Relaxed structures: CsSr2AsCl2

Shear strain was applied to CsSr2AsCl2 between [0001] and [1-100]. The strain is the decrease of the right angle between them, in hundredths of a radian. Indices refer to the conventional cell of the ordered crystal (P-6m2). Only the atoms relaxed in the strained cells.

CsSr2AsCl2 (P-6m2), +0.75% shear strain between [0001] and [1-100], relaxed in PBEsol (VASP):
{"group": "Cm", "cell": {"a": 7.6, "b": 4.388, "c": 11.951, "beta": 90.43}, "sites": [["As", "2a", 0, 0, 0], ["Cl", "2a", 0.3332, 0, 0.6887], ["Cl", "2a", 0.3334, 0, 0.3113], ["Cs", "2a", 0.1666, 0.5, 0.5], ["Sr", "2a", 0.1652, 0.5, 0.8565], ["Sr", "2a", 0.1682, 0.5, 0.1435]]}

CsSr2AsCl2 (P-6m2), +1.5% shear strain between [0001] and [1-100], relaxed in PBEsol (VASP):
{"group": "Cm", "cell": {"a": 7.6, "b": 4.388, "c": 11.952, "beta": 90.86}, "sites": [["As", "2a", 0.0001, 0, 0], ["Cl", "2a", 0.3329, 0, 0.6887], ["Cl", "2a", 0.3333, 0, 0.3113], ["Cs", "2a", 0.1666, 0.5, 0.5], ["Sr", "2a", 0.1639, 0.5, 0.8565], ["Sr", "2a", 0.1698, 0.5, 0.1435]]}

CsSr2AsCl2 (P-6m2), +2.25% shear strain between [0001] and [1-100], relaxed in PBEsol (VASP):
{"group": "Cm", "cell": {"a": 7.601, "b": 4.388, "c": 11.952, "beta": 91.29}, "sites": [["As", "2a", 0.0003, 0, 0], ["Cl", "2a", 0.3325, 0, 0.6887], ["Cl", "2a", 0.3331, 0, 0.3114], ["Cs", "2a", 0.1665, 0.5, 0.5], ["Sr", "2a", 0.1627, 0.5, 0.8565], ["Sr", "2a", 0.1715, 0.5, 0.1435]]}
